Relaxed structures: SnSb2Te4 on Sb2Te3

In the stack, the two sheets are strained by up to about 3% to share a cell.

The stack (Sb28Sn7Te49), relaxed in r2SCAN+rVV10:
84
Lattice="11.3557 0 0 -5.6778 9.8343 0 0 0 36.0171" pbc="T T F"
Te 0.001 0.002 7.015
Te 7.302 1.407 7.017
Te 3.246 2.808 7.017
Te -0.809 4.217 7.017
Te 6.484 5.619 7.017
Te 2.431 7.026 7.017
Te -1.621 8.425 7.017
Sb 4.862 0.938 8.705
Sb 0.811 2.336 8.703
Sb 8.113 3.743 8.704
Sb 4.061 5.156 8.701
Sb -0.002 6.557 8.695
Sb -4.058 7.964 8.707
Sb 3.247 9.365 8.705
Te 2.437 0.465 10.681
Te 9.736 1.877 10.687
Te 5.677 3.277 10.69
Te 1.624 4.683 10.701
Te -2.436 6.084 10.693
Te 4.862 7.496 10.682
Te 0.812 8.899 10.695
Sb 0 0 12.689
Sb 7.301 1.399 12.66
Sb 3.236 2.817 12.67
Sb -0.804 4.219 12.674
Sb 6.493 5.624 12.672
Sb 2.428 7.021 12.678
Sb -1.62 8.423 12.677
Te 4.883 0.916 14.346
Te 8.098 3.773 14.347
Te 0.807 2.334 14.388
Te 4.037 5.135 14.368
Te 0.004 6.56 14.393
Te -4.063 7.965 14.389
Te 3.267 9.376 14.377
Te 0.308 0.165 17.912
Te 1.128 4.389 17.913
Te 5.201 5.806 17.936
Te -2.127 7.192 17.916
Te 1.914 8.595 17.927
Te 4.348 1.595 17.959
Te 8.431 2.951 17.957
Sb 9.236 0.638 19.606
Sb 1.928 2.046 19.603
Sb 5.985 3.45 19.622
Sb -1.305 4.858 19.605
Sb 2.737 6.257 19.601
Sb 6.8 7.663 19.596
Sb -0.499 9.058 19.608
Te 6.796 1.106 21.587
Te -0.507 2.511 21.59
Te 3.555 3.918 21.584
Te 7.615 5.321 21.589
Te 0.31 6.726 21.577
Te 4.367 8.126 21.596
Te -2.934 9.541 21.596
Sn 0.313 0.17 23.48
Sn 4.364 1.572 23.483
Sn 8.422 2.98 23.487
Sn 1.121 4.383 23.49
Sn 5.176 5.793 23.482
Sn -2.129 7.195 23.486
Sn 1.937 8.601 23.488
Te 9.231 0.637 25.386
Te 1.931 2.045 25.386
Te 5.988 3.448 25.389
Te -1.311 4.853 25.385
Te 2.743 6.257 25.385
Te 6.8 7.663 25.385
Te -0.502 9.068 25.386
Sb 6.798 1.108 27.368
Sb -0.5 2.512 27.371
Sb 3.556 3.916 27.37
Sb 7.608 5.319 27.37
Sb 0.31 6.727 27.372
Sb 4.365 8.133 27.372
Sb -2.933 9.536 27.372
Te 0.31 0.17 29.037
Te 4.365 1.575 29.038
Te 8.422 2.979 29.037
Te 1.12 4.384 29.036
Te 5.178 5.79 29.038
Te -2.123 7.196 29.037
Te 1.933 8.598 29.037
